Relaxed point defects in Hg11O4I2BrCl (P1)

Each is one defect in a periodic cell, named by the atoms that it adds and removes. Nearby atoms may have rearranged, and its site needn't be the most stable one. Unless it was free, the lattice is the bulk crystal's, which may come from another functional.

O in place of one I atom (Br3Cl3Hg33I5O13, charge +3), relaxed in r2SCAN+rVV10:
57
Lattice="-6.8577 7.0379 -0.0173 0.7046 1.9646 -10.1578 -12.7892 -7.0257 0.2285" pbc="T T T"
Hg -12.387 1.904 -9.943
Hg -5.95 1.985 -9.857
Br -7.932 -0.217 -9.591
Br -14.571 -0.226 -9.477
Hg -2.798 3.006 -9.471
Hg -15.669 3.079 -9.509
Br -8.339 6.83 -9.469
Hg -9.486 2.937 -9.305
O -13.165 -4.042 -8.645
O -13.451 3.117 -8.599
O -7.094 3.189 -8.495
Hg -12.178 -2.158 -8.44
Hg -6.003 5.033 -8.356
Hg -12.464 4.97 -8.226
Hg -10.615 -0.156 -8.084
Hg -17.044 -0.084 -7.92
Hg -4.096 -0.008 -7.806
O -9.728 1.704 -7.587
O -16.045 1.914 -7.565
O -3.111 1.914 -7.598
Hg -0.662 1.972 -6.962
Hg -14.076 1.528 -6.832
Hg -7.409 1.949 -6.709
Hg -4.198 3.165 -6.285
Hg -10.312 -3.856 -6.207
Cl -14.582 -2.226 -6.208
Hg -10.957 2.643 -5.87
Cl -9.331 4.387 -5.853
O -12.357 1.112 -5.707
Cl -7.139 -2.678 -5.639
Hg -11.894 -2.382 -4.825
Hg -0.311 0.583 -4.838
Hg -5.728 4.538 -4.772
Hg -7.115 0.675 -4.504
I -3.807 0.477 -4.237
I -16.445 0.702 -4.145
Hg -5.297 -2.176 -4.032
Hg -13.427 0.869 -3.703
O -6.867 5.893 -3.551
O -13.09 -1.304 -3.424
Hg -14.952 -2.144 -3.107
O -6.884 -0.789 -2.94
Hg -8.693 5.165 -2.949
Hg -8.65 -1.737 -2.756
O -4.01 4.161 -2.801
O -10.428 -2.712 -2.622
O -10.574 4.431 -2.446
I -13.284 -4.753 -1.942
I -7.127 2.531 -1.896
I -13.546 2.768 -1.8
Hg -10.191 -4.623 -1.476
Hg -3.766 2.431 -1.461
Hg -5.177 5.47 -1.519
Hg -11.709 -1.56 -1.33
Hg -10.24 2.652 -1.088
Hg -4.884 -1.29 -1.03
Hg -6.748 6.855 -0.036

O in place of one I atom (Br3Cl3Hg33I5O13, charge -1), loosely relaxed in r2SCAN+rVV10:
57
Lattice="-6.8577 7.0379 -0.0173 0.7046 1.9646 -10.1578 -12.7892 -7.0257 0.2285" pbc="T T T"
Hg -5.842 1.787 -10.021
Hg -18.835 1.951 -9.929
Hg -12.432 1.971 -9.893
Br -8.348 7.011 -9.696
Hg -2.858 2.936 -9.456
Hg -9.399 3.288 -9.452
Br -14.626 -0.181 -9.43
Br -8.119 -0.159 -9.379
Hg -15.774 3.041 -9.184
O -6.971 3.081 -8.709
O -13.091 -3.893 -8.513
O -13.491 3.02 -8.391
Hg -6.031 4.986 -8.351
Hg -12.204 -1.966 -8.153
Hg -12.615 4.941 -8.095
Hg -10.728 0.166 -7.873
Hg -17.099 -0.119 -7.752
Hg -4.141 -0.074 -7.781
O -3.217 1.869 -7.574
O -9.847 2.119 -7.54
O -16.092 1.794 -7.337
Hg -7.451 1.994 -6.857
Hg -0.686 1.968 -6.921
Cl -8.47 4.971 -6.55
Hg -14.006 1.517 -6.429
Cl -14.776 -2.229 -6.227
Hg -4.289 3.088 -6.171
Cl -8.15 -2.273 -6.103
Hg -10.83 3.32 -6.061
Hg -10.424 -4.01 -6.001
Hg -7.418 7.447 -4.882
Hg -7.281 0.577 -4.717
Hg -12.134 0.816 -4.734
Hg -5.852 4.456 -4.652
Hg -12.006 -2.527 -4.638
Hg -12.35 4.678 -4.466
I -3.789 0.58 -4.136
I -16.846 0.589 -3.929
O -10.339 0.497 -3.696
O -7.125 5.776 -3.485
O -13.093 -1.178 -3.434
O -6.843 -1.032 -3.314
Hg -14.965 -1.894 -3.042
Hg -8.673 -1.846 -2.929
Hg -8.909 4.905 -2.945
O -3.965 4.259 -2.688
O -10.425 -2.771 -2.45
O -10.691 4.033 -2.505
I -13.674 2.442 -1.974
I -7.022 2.361 -1.974
I -13.295 -4.661 -1.859
Hg -10.332 1.625 -1.886
Hg -5.218 5.586 -1.509
Hg -11.739 -1.397 -1.374
Hg -3.681 2.49 -1.397
Hg -5.027 -1.801 -1.19
Hg -10.062 -4.498 -1.12

O in place of one I atom (Br3Cl3Hg33I5O13, charge -3), loosely relaxed in r2SCAN+rVV10:
57
Lattice="-6.8577 7.0379 -0.0173 0.7046 1.9646 -10.1578 -12.7892 -7.0257 0.2285" pbc="T T T"
Hg -5.784 2.099 -9.979
Hg -18.831 1.897 -9.882
Hg -9.221 3.478 -9.869
Br -8.359 7.019 -9.733
Br -7.908 -0.257 -9.549
Br -14.622 -0.139 -9.385
Hg -2.824 2.951 -9.334
Hg -15.8 2.921 -9.145
O -7.113 3.289 -8.752
O -13.1 -3.943 -8.482
O -13.304 2.865 -8.523
Hg -12.175 -2.012 -8.281
Hg -12.485 4.872 -8.28
Hg -6.098 5.102 -8.153
Hg -10.65 0.064 -8.026
Hg -4.112 -0.082 -7.754
O -9.688 1.91 -7.729
Hg -17.212 0.018 -7.461
O -3.153 1.862 -7.465
O -16.2 1.903 -7.235
Hg -7.401 1.887 -7.03
Hg -0.669 2.022 -6.81
Hg -13.66 1.878 -6.537
Cl -8.495 5.093 -6.423
Cl -8.088 -2.207 -6.322
Hg -10.702 3.051 -6.292
Cl -14.761 -2.228 -6.219
Hg -4.321 3.07 -6.135
Hg -10.442 -3.794 -5.963
Hg -7.008 0.39 -4.937
Hg -0.545 0.445 -4.755
Hg -12.063 4.493 -4.651
Hg -12.004 -2.257 -4.637
Hg -5.893 4.4 -4.589
I -16.948 0.514 -4
I -10.252 0.551 -3.951
I -3.71 0.665 -3.976
Hg -13.691 1.268 -3.986
O -6.582 -1.244 -3.491
O -13.22 -1.079 -3.386
O -7.125 5.77 -3.419
Hg -8.336 -2.146 -2.993
Hg -14.985 -1.955 -2.94
Hg -8.942 4.878 -2.947
O -10.832 4.221 -2.59
O -3.976 4.197 -2.639
O -10.056 -3.067 -2.454
I -6.992 2.39 -2.143
O -13.986 1.522 -1.88
I -13.165 -4.637 -1.775
Hg -5.241 5.491 -1.442
Hg -11.397 -1.69 -1.35
Hg -5.12 -1.492 -1.283
Hg -3.631 2.47 -1.297
Hg -9.315 -4.837 -1.237
Hg -12.124 2.641 -1.009
Hg -13.125 -0.145 -0.118

O in place of one I atom (Br3Cl3Hg33I5O13, charge +2, atomic moments summing to 0.8 μB), loosely relaxed in r2SCAN+rVV10:
57
Lattice="-6.8577 7.0379 -0.0173 0.7046 1.9646 -10.1578 -12.7892 -7.0257 0.2285" pbc="T T T"
Hg -6.094 8.866 -10.171
Hg -12.341 1.908 -9.863
Hg -5.867 1.901 -9.94
Br -8 -0.169 -9.555
Br -14.58 -0.179 -9.477
Hg -2.849 2.971 -9.477
Hg -15.735 3.12 -9.418
Br -8.311 6.81 -9.4
Hg -9.411 2.931 -9.25
O -13.197 -3.994 -8.611
O -13.476 3.126 -8.57
O -6.991 3.093 -8.55
Hg -12.219 -2.119 -8.293
Hg -5.992 4.97 -8.327
Hg -12.562 4.99 -8.093
Hg -17.095 -0.094 -7.883
Hg -10.666 -0.113 -7.871
Hg -4.125 -0.017 -7.742
O -3.14 1.911 -7.594
O -16.151 1.895 -7.523
O -9.712 1.753 -7.442
Hg -0.673 1.951 -6.957
Hg -14.174 1.61 -6.794
Hg -7.3 1.907 -6.727
Cl -14.631 -2.174 -6.166
Hg -4.177 3.172 -6.23
Hg -10.401 -3.859 -6.106
Cl -8.779 4.583 -6.057
Cl -7.981 -2.387 -6.013
Hg -10.857 2.957 -6.044
O -12.357 1.216 -5.843
Hg -7.211 7.553 -4.875
Hg -12.006 -2.44 -4.695
Hg -5.736 4.551 -4.737
Hg -6.903 0.532 -4.614
Hg -12.289 4.505 -4.472
I -3.713 0.583 -4.182
I -16.491 0.746 -4.088
Hg -13.199 0.979 -3.82
O -6.896 5.891 -3.5
O -13.098 -1.211 -3.311
O -6.642 -1.162 -3.228
Hg -14.97 -2.002 -2.98
Hg -8.734 5.111 -2.994
Hg -8.513 -1.897 -2.881
O -4.013 4.222 -2.736
O -10.357 -2.68 -2.571
O -10.547 4.301 -2.45
I -7.144 2.346 -2.023
I -13.26 -4.673 -1.936
I -13.555 2.615 -1.655
Hg -3.746 2.438 -1.463
Hg -5.224 5.493 -1.475
Hg -10.204 -4.63 -1.439
Hg -4.933 -1.378 -1.261
Hg -11.587 -1.514 -1.236
Hg -10.193 2.651 -1.032

O in place of one Br atom (Br2Cl3Hg33I6O13, charge +1), loosely relaxed in r2SCAN+rVV10:
57
Lattice="-6.8577 7.0379 -0.0173 0.7046 1.9646 -10.1578 -12.7892 -7.0257 0.2285" pbc="T T T"
O -10.074 0.547 -10.012
Hg -5.863 1.883 -9.975
Hg -18.754 2.028 -9.909
Br -8.281 7.003 -9.776
Br -14.335 -0.044 -9.675
Hg -2.711 2.904 -9.452
Hg -9.553 2.818 -9.311
Hg -9.129 -3.555 -8.847
O -7.001 3.055 -8.642
O -13.113 -3.961 -8.474
O -13.432 3.172 -8.511
Hg -6.09 5.002 -8.324
Hg -12.279 4.897 -8.157
Hg -12.216 -2.089 -7.904
Hg -3.887 -0.097 -7.81
Hg -17.259 -0.002 -7.785
Hg -10.742 -0.011 -7.703
O -3.019 1.85 -7.553
O -16.143 1.798 -7.458
O -9.629 1.793 -7.388
Hg -0.585 1.835 -6.909
Hg -13.662 1.878 -6.816
Hg -7.235 2.004 -6.733
Cl -8.447 4.885 -6.435
Cl -8.175 -2.236 -6.179
Hg -4.155 3.06 -6.217
Cl -14.553 -2.287 -6.04
Hg -10.696 3.04 -6.02
Hg -10.331 -4.189 -5.867
Hg -7.245 7.355 -4.863
Hg -13.397 0.278 -4.829
Hg -5.728 4.407 -4.704
Hg -12.278 4.546 -4.657
Hg -6.954 0.538 -4.645
Hg -11.908 -2.912 -4.302
I -3.672 0.552 -4.096
I -16.718 0.388 -3.88
I -10.271 0.64 -3.9
O -6.997 5.68 -3.472
O -6.646 -1.24 -3.372
O -13.144 -1.282 -3.251
Hg -8.508 -2.01 -2.982
Hg -8.848 4.932 -3.002
Hg -15.045 -2.151 -2.925
O -4.116 4.114 -2.654
O -10.701 4.183 -2.501
O -10.269 -2.81 -2.442
I -13.687 2.336 -1.972
I -13.231 -4.676 -1.928
I -7.051 2.338 -1.942
Hg -11.846 -1.154 -1.546
Hg -5.239 5.576 -1.503
Hg -3.844 2.313 -1.433
Hg -5.068 -1.534 -1.303
Hg -10.381 2.5 -1.117
Hg -10.14 -3.704 -0.481
Hg -14.163 0.246 -0.373

O in place of one Br atom (Br2Cl3Hg33I6O13, charge -1), loosely relaxed in r2SCAN+rVV10:
57
Lattice="-6.8577 7.0379 -0.0173 0.7046 1.9646 -10.1578 -12.7892 -7.0257 0.2285" pbc="T T T"
Hg -12.329 1.929 -9.996
Hg -18.911 1.941 -9.916
O -8.765 0.606 -9.787
Br -8.364 7.009 -9.551
Br -14.573 -0.139 -9.476
Hg -2.921 2.839 -9.45
Hg -9.346 2.96 -9.311
Hg -15.911 3.005 -9.197
O -6.917 3 -8.711
O -13.166 -3.855 -8.553
O -13.441 3.104 -8.568
Hg -5.888 4.813 -8.494
Hg -12.085 -1.973 -8.265
Hg -10.165 -0.194 -8.116
Hg -12.467 4.948 -8.063
Hg -17.164 -0.132 -7.818
Hg -4.091 -0.026 -7.703
O -3.169 1.897 -7.501
O -16.257 1.824 -7.398
O -9.65 1.873 -7.411
Hg -0.657 2.044 -6.936
Hg -13.727 1.849 -6.813
Hg -7.206 2.063 -6.804
Cl -8.188 -1.932 -6.567
Cl -14.654 -2.228 -6.159
Cl -8.508 4.895 -6.236
Hg -4.217 3.19 -6.142
Hg -10.443 -3.983 -5.988
Hg -10.762 2.969 -6.02
Hg -0.441 0.518 -4.869
Hg -13.546 0.389 -4.706
Hg -6.987 0.559 -4.731
Hg -5.815 4.569 -4.686
Hg -11.935 -2.528 -4.493
Hg -12.222 4.46 -4.518
I -3.695 0.656 -4.136
I -16.782 0.563 -3.891
I -10.252 0.594 -3.854
O -7.009 5.909 -3.458
O -6.634 -1.177 -3.429
O -13.21 -1.238 -3.301
Hg -8.45 -2.008 -2.984
Hg -8.835 5.123 -2.952
Hg -15.024 -2.079 -2.836
O -4.071 4.157 -2.607
O -10.246 -2.844 -2.474
O -10.675 4.407 -2.413
I -13.629 2.383 -1.976
I -13.253 -4.649 -1.852
I -7.072 2.431 -1.922
Hg -3.879 2.304 -1.431
Hg -5.307 5.487 -1.421
Hg -11.394 -1.446 -1.239
Hg -9.952 -4.518 -1.118
Hg -5.156 -1.407 -1.126
Hg -10.415 2.651 -1.077
Hg -7.436 -1.042 0.054

O in place of one Cl atom (Br3Cl2Hg33I6O13, charge +1), loosely relaxed in r2SCAN+rVV10:
57
Lattice="-6.8577 7.0379 -0.0173 0.7046 1.9646 -10.1578 -12.7892 -7.0257 0.2285" pbc="T T T"
Hg -12.538 2.12 -9.882
Br -8.479 7.007 -9.919
Hg -9.384 3.01 -9.517
Br -8.006 -0.112 -9.355
Hg -2.816 2.965 -9.423
Hg -16.212 3.131 -9.084
Br -14.563 -0.26 -9.023
O -6.96 3.123 -8.824
O -13.119 -3.919 -8.538
O -13.658 3.246 -8.494
Hg -6.214 5.069 -8.354
Hg -12.533 5.042 -8.264
Hg -12.069 -2.107 -8.142
Hg -4.018 -0.029 -7.884
Hg -10.607 0.017 -7.829
Hg -17.658 0.176 -7.618
O -3.05 1.882 -7.557
O -9.719 1.971 -7.631
O -16.572 1.968 -7.322
Hg -14.249 1.342 -7.107
Hg -7.252 1.975 -6.978
Hg -0.563 2.035 -6.886
Cl -8.537 4.919 -6.494
Hg -10.854 3.184 -6.294
Hg -4.149 3.12 -6.213
Cl -14.408 -2.334 -5.946
Hg -9.638 -3.889 -5.268
O -14.283 2.44 -5.284
Hg -7.256 7.525 -4.876
Hg -6.907 0.627 -4.808
Hg -12.534 4.425 -4.832
Hg -5.74 4.509 -4.763
Hg -11.711 -2.383 -4.64
I -10.367 0.672 -4.297
I -3.711 0.628 -4.096
Hg -13.592 0.801 -4.103
I -16.828 0.5 -3.719
O -6.812 -1.225 -3.612
O -7.033 5.792 -3.581
O -13.102 -1.138 -3.361
Hg -8.893 4.975 -3.261
Hg -14.929 -2.059 -2.951
Hg -8.611 -1.854 -2.9
O -10.733 4.169 -2.811
O -3.983 4.204 -2.633
O -10.399 -2.612 -2.263
I -7.073 2.401 -2.202
I -13.298 -4.578 -1.849
I -13.704 2.657 -1.684
Hg -5.034 -1.462 -1.58
Hg -10.356 2.5 -1.454
Hg -5.292 5.533 -1.532
Hg -3.763 2.421 -1.398
Hg -11.749 -1.339 -1.186
Hg -10.115 -4.353 -0.979
Hg -6.888 6.961 -0.107
Hg -6.492 0.009 -0.048

O in place of one Cl atom (Br3Cl2Hg33I6O13, charge -1), loosely relaxed in r2SCAN+rVV10:
57
Lattice="-6.8577 7.0379 -0.0173 0.7046 1.9646 -10.1578 -12.7892 -7.0257 0.2285" pbc="T T T"
Hg -6.125 8.86 -10.129
Hg -5.862 1.931 -10.039
Br -8.458 6.957 -9.668
Br -14.663 -0.154 -9.575
Br -8.15 -0.132 -9.531
Hg -2.858 2.867 -9.345
Hg -9.44 3.008 -9.273
Hg -15.95 2.912 -9.221
O -13.49 3.07 -8.633
O -6.909 3.164 -8.639
O -13.157 -3.962 -8.518
Hg -12.318 -2.008 -8.214
Hg -6.033 5.114 -8.197
Hg -6.089 -1.917 -7.887
Hg -4.205 -0.103 -7.751
Hg -10.789 0.046 -7.845
Hg -17.307 0.17 -7.516
O -3.143 1.793 -7.468
O -9.735 1.873 -7.441
O -16.265 1.987 -7.314
Hg -7.25 2.004 -6.817
Hg -0.601 2.046 -6.832
Hg -13.822 1.976 -6.732
Cl -8.497 4.864 -6.39
O -7.534 -2.707 -6.258
Cl -14.724 -2.242 -6.32
Hg -4.234 3.06 -6.141
Hg -10.804 3.109 -6.036
Hg -9.578 -2.99 -5.936
Hg -13.501 0.254 -4.843
Hg -7.085 0.462 -4.763
Hg -11.871 -2.704 -4.733
Hg -0.378 0.585 -4.717
Hg -5.781 4.517 -4.697
Hg -12.491 4.452 -4.623
I -3.768 0.539 -4.073
I -16.807 0.518 -3.967
I -10.268 0.59 -3.947
O -13.227 -1.468 -3.486
O -7.028 5.821 -3.493
O -6.814 -1.205 -3.386
Hg -8.864 5.019 -3.052
Hg -15.068 -2.183 -2.968
Hg -8.609 -2.06 -2.898
O -4.101 4.078 -2.646
O -10.677 4.191 -2.557
O -10.419 -2.925 -2.471
I -13.636 2.38 -2.053
I -7.087 2.394 -2.019
I -13.334 -4.753 -1.793
Hg -11.694 -1.538 -1.38
Hg -5.093 -1.542 -1.362
Hg -5.29 5.434 -1.428
Hg -3.804 2.369 -1.29
Hg -10.038 -4.663 -1.17
Hg -10.361 2.479 -1.238
Hg -13.108 -0.001 0.12

I in place of one Hg atom (Br3Cl3Hg32I7O12, charge +1), loosely relaxed in r2SCAN+rVV10:
57
Lattice="-6.8577 7.0379 -0.0173 0.7046 1.9646 -10.1578 -12.7892 -7.0257 0.2285" pbc="T T T"
Hg -6.17 8.91 -10.122
Hg -12.421 1.869 -9.907
Br -8.427 6.893 -9.653
Br -14.66 -0.133 -9.483
Br -8.11 -0.094 -9.471
Hg -2.869 2.967 -9.387
Hg -9.415 2.912 -9.323
Hg -15.958 2.987 -9.192
O -6.954 3.114 -8.724
O -13.507 3.138 -8.621
O -13.224 -3.932 -8.53
Hg -6.048 5.022 -8.297
Hg -12.677 5.11 -8.199
Hg -12.292 -2.029 -8.131
Hg -10.555 -0.135 -7.769
Hg -4.091 -0.019 -7.827
Hg -17.183 -0.036 -7.687
O -3.104 1.881 -7.515
O -9.649 1.819 -7.444
O -16.228 1.866 -7.339
Hg -7.192 1.975 -6.876
Hg -0.661 1.954 -6.911
Hg -13.754 2.009 -6.757
Cl -8.121 -2.206 -6.471
Cl -8.423 4.862 -6.385
Cl -14.661 -2.117 -6.211
Hg -10.709 3.111 -6.159
Hg -4.181 3.13 -6.163
Hg -10.457 -3.944 -5.953
Hg -7.28 7.506 -4.857
Hg -13.592 0.376 -4.79
Hg -6.834 0.6 -4.736
Hg -5.739 4.534 -4.701
Hg -12.235 4.565 -4.726
Hg -12.05 -2.57 -4.483
I -3.681 0.584 -4.057
I -10.183 0.303 -3.971
I -16.772 0.611 -3.889
O -6.648 -1.234 -3.507
O -6.977 5.832 -3.486
O -13.264 -1.183 -3.3
Hg -8.803 4.997 -3.07
I -8.519 -2.051 -2.947
Hg -15.08 -2.018 -2.83
O -10.62 4.164 -2.588
O -4.115 4.181 -2.626
O -10.369 -2.862 -2.375
I -7.101 2.352 -2.068
I -13.687 2.619 -1.98
I -13.326 -4.663 -1.875
Hg -4.993 -1.494 -1.4
Hg -5.352 5.472 -1.405
Hg -3.82 2.425 -1.346
Hg -10.192 -4.777 -1.233
Hg -11.64 -1.621 -1.169
Hg -10.28 2.541 -1.172
Hg -6.541 -0.046 0.056

I in place of one Hg atom (Br3Cl3Hg32I7O12, charge -1), loosely relaxed in r2SCAN+rVV10:
57
Lattice="-6.8577 7.0379 -0.0173 0.7046 1.9646 -10.1578 -12.7892 -7.0257 0.2285" pbc="T T T"
Hg -12.349 1.865 -9.973
Hg -5.84 1.857 -9.992
Br -14.585 -0.168 -9.765
Br -8.129 -0.008 -9.665
Br -8.319 6.918 -9.676
Hg -2.821 2.932 -9.422
Hg -15.932 2.903 -9.243
Hg -9.4 2.976 -9.218
O -13.198 -3.905 -8.579
O -13.422 3.081 -8.598
O -6.908 3.108 -8.624
Hg -12.428 4.962 -8.252
Hg -5.948 5.014 -8.322
Hg -12.353 -1.954 -8.175
Hg -3.922 -0.108 -7.87
Hg -17.074 -0.046 -7.733
Hg -10.721 0.023 -7.746
O -16.004 1.734 -7.476
O -3.093 1.863 -7.545
O -9.666 1.861 -7.36
Hg -0.607 1.914 -6.97
Hg -13.763 2.001 -6.721
Hg -7.204 2.056 -6.729
Cl -7.713 -1.798 -6.462
Cl -8.493 4.886 -6.444
Cl -14.682 -2.109 -6.325
Hg -4.169 3.092 -6.189
Hg -10.768 3.091 -5.995
I -10.537 -3.69 -5.926
Hg -7.327 7.456 -4.917
Hg -7.043 0.536 -4.674
Hg -5.741 4.491 -4.731
Hg -12.34 4.548 -4.596
Hg -12.162 -2.327 -4.45
Hg -13.713 0.65 -4.538
I -3.742 0.507 -4.139
I -10.291 0.587 -3.911
I -16.858 0.413 -3.764
O -7.036 5.752 -3.531
O -6.725 -1.191 -3.342
O -13.385 -1.102 -3.225
Hg -8.844 4.944 -3.042
Hg -8.53 -2.06 -2.928
Hg -15.161 -2.064 -2.804
O -4.206 4.061 -2.674
O -10.344 -2.903 -2.486
O -10.652 4.15 -2.512
I -13.313 -4.674 -2.007
I -7.106 2.347 -1.894
I -13.618 2.399 -1.864
Hg -5.378 5.461 -1.473
Hg -3.857 2.32 -1.414
Hg -11.528 -1.569 -1.253
Hg -5.031 -1.571 -1.3
Hg -10.346 2.402 -1.207
Hg -10.063 -4.593 -1.127
Hg -19.605 -0.003 0.206

I in place of one O atom (Br3Cl3Hg33I7O11, charge +1), loosely relaxed in r2SCAN+rVV10:
57
Lattice="-6.8577 7.0379 -0.0173 0.7046 1.9646 -10.1578 -12.7892 -7.0257 0.2285" pbc="T T T"
Hg -6.26 8.861 -10.126
Hg -5.814 1.822 -9.861
Br -8.12 -0.184 -9.656
Br -14.62 -0.07 -9.53
Hg -16.097 2.8 -9.503
Br -8.478 6.733 -9.476
Hg -9.378 2.853 -9.369
Hg -2.857 3.094 -9.372
I -13.022 3.629 -8.756
O -6.973 3.061 -8.564
O -13.202 -3.935 -8.518
Hg -6.045 4.967 -8.273
Hg -12.271 -2.02 -8.159
Hg -3.762 -0.16 -7.765
Hg -17.214 -0.076 -7.682
Hg -10.618 -0.067 -7.734
O -16.287 1.898 -7.519
O -3.042 2.032 -7.52
O -9.675 1.855 -7.425
Hg -6.279 -0.635 -7.125
Hg -13.986 1.693 -6.806
Hg -0.738 1.995 -6.849
Hg -7.378 2.178 -6.559
Cl -14.66 -2.046 -6.312
Cl -8.353 -1.911 -6.277
Cl -8.51 4.879 -6.294
Hg -4.181 3.19 -6.183
Hg -10.537 -3.953 -6.111
Hg -10.822 3.083 -6.088
Hg -0.436 0.529 -4.761
Hg -5.772 4.547 -4.713
Hg -12.083 -2.576 -4.613
Hg -13.353 0.503 -4.607
Hg -12.237 4.579 -4.568
Hg -6.912 0.826 -4.377
I -16.81 0.481 -4.208
I -10.245 0.528 -3.989
I -3.694 0.663 -4.048
O -7.021 5.812 -3.464
O -13.242 -1.305 -3.324
O -6.586 -1.118 -3.332
Hg -8.375 -2.067 -3.038
Hg -8.849 5.009 -3.011
Hg -15.094 -2.046 -2.895
O -10.12 -3.096 -2.764
O -4.142 4.211 -2.657
O -10.659 4.204 -2.502
I -13.57 2.301 -2.219
I -13.248 -4.686 -1.835
I -7.114 2.407 -1.831
Hg -9.871 -4.968 -1.599
Hg -3.809 2.365 -1.458
Hg -11.346 -1.941 -1.443
Hg -10.42 2.293 -1.359
Hg -5.438 5.409 -1.415
Hg -5.01 -1.552 -1.232
Hg -12.947 -0.49 -0.072

I in place of one O atom (Br3Cl3Hg33I7O11, charge +3), loosely relaxed in r2SCAN+rVV10:
57
Lattice="-6.8577 7.0379 -0.0173 0.7046 1.9646 -10.1578 -12.7892 -7.0257 0.2285" pbc="T T T"
Hg -12.32 1.551 -9.953
Hg -5.781 1.755 -9.925
Br -14.755 -0.142 -9.777
Br -8.158 -0.161 -9.603
Hg -16.125 2.791 -9.471
Hg -2.812 3.058 -9.544
Br -8.501 6.833 -9.534
Hg -9.419 2.845 -9.319
O -13.155 -3.92 -8.703
O -7.019 2.882 -8.611
Hg -6.257 4.832 -8.436
Hg -12.092 -2.095 -8.34
Hg -4.961 7.014 -8.162
Hg -3.822 -0.105 -7.828
Hg -10.563 -0.093 -7.737
I -13.354 2.792 -7.711
O -16.543 1.741 -7.587
O -2.971 2.044 -7.64
O -9.676 1.849 -7.386
Hg -6.277 -0.874 -7.278
Hg -0.619 1.934 -7.09
Hg -14.679 0.471 -6.874
Hg -7.368 2.034 -6.6
Cl -14.546 -1.926 -6.434
Hg -4.167 3.199 -6.378
Cl -8.49 4.91 -6.426
Cl -8.427 -1.723 -6.225
Hg -10.555 -3.938 -6.125
Hg -10.661 3.169 -5.988
Hg -7.221 7.56 -4.973
Hg -5.734 4.577 -4.91
Hg -12.005 -2.48 -4.608
Hg -12.138 4.675 -4.529
Hg -6.803 0.835 -4.372
I -3.601 0.67 -4.249
I -16.027 0.916 -4.178
I -10.526 0.61 -4.105
O -6.915 5.851 -3.64
O -13.27 -1.351 -3.312
O -6.559 -1.109 -3.291
Hg -13.197 0.907 -3.329
Hg -8.734 5.029 -3.134
Hg -15.114 -2.136 -2.989
Hg -8.37 -1.957 -2.969
O -4.18 4.13 -2.856
O -10.159 -2.865 -2.625
O -10.504 4.212 -2.506
I -13.14 -4.696 -2.039
I -7.092 2.392 -1.832
Hg -3.797 2.297 -1.63
Hg -5.417 5.368 -1.58
Hg -11.465 -1.649 -1.407
Hg -9.993 -4.594 -1.289
Hg -4.87 -1.5 -1.273
Hg -10.225 2.448 -1.196
I -13.563 2.64 -1.233
Hg -6.958 6.943 -0.251

I in place of one O atom (Br3Cl3Hg33I7O11, charge -1), loosely relaxed in r2SCAN+rVV10:
57
Lattice="-6.8577 7.0379 -0.0173 0.7046 1.9646 -10.1578 -12.7892 -7.0257 0.2285" pbc="T T T"
Hg -5.864 1.866 -10.014
Hg -12.446 1.583 -9.882
Br -8.338 6.993 -9.686
Br -14.721 -0.218 -9.419
Hg -2.877 2.831 -9.411
Br -7.997 -0.413 -9.328
Hg -15.926 2.875 -9.209
Hg -9.459 3.215 -9.175
O -6.972 3.078 -8.674
O -13.181 -3.942 -8.639
O -13.57 2.916 -8.493
Hg -12.262 -1.99 -8.368
Hg -12.637 4.85 -8.226
Hg -6.042 4.956 -8.225
Hg -10.622 -0.01 -7.889
Hg -4.12 -0.205 -7.847
Hg -17.275 -0.056 -7.553
O -3.194 1.736 -7.562
O -9.736 1.967 -7.471
O -16.338 1.862 -7.315
Hg -0.696 1.98 -6.981
Hg -7.302 1.867 -6.866
Hg -13.909 1.956 -6.566
Cl -8.561 4.894 -6.467
Cl -8.168 -2.206 -6.355
Hg -10.719 -3.753 -6.276
Cl -14.772 -2.328 -6.257
Hg -4.275 2.961 -6.176
Hg -10.897 3.125 -6.039
Hg -7.305 7.516 -4.926
Hg -12.214 -2.299 -4.752
Hg -6.943 0.373 -4.835
Hg -5.798 4.406 -4.706
I -10.344 0.462 -4.572
Hg -12.536 4.462 -4.55
Hg -13.643 0.689 -4.349
I -16.897 0.102 -4.154
I -3.653 0.608 -4.098
O -7.04 5.802 -3.574
I -9.328 -3.394 -3.448
O -6.653 -1.095 -3.305
O -13.181 -1.174 -3.183
Hg -8.867 5.035 -3.119
Hg -14.964 -2.1 -2.767
O -4.011 4.07 -2.627
O -10.664 4.216 -2.605
Hg -8.528 -0.77 -2.13
I -7.073 2.423 -2.08
I -13.15 -4.659 -1.898
I -13.35 2.22 -1.719
Hg -5.295 5.407 -1.484
Hg -5.065 -1.499 -1.404
Hg -3.746 2.327 -1.36
Hg -9.887 -4.792 -1.206
Hg -10.992 -0.831 -1.176
Hg -10.262 2.648 -1.146
Hg -6.811 6.946 -0.082
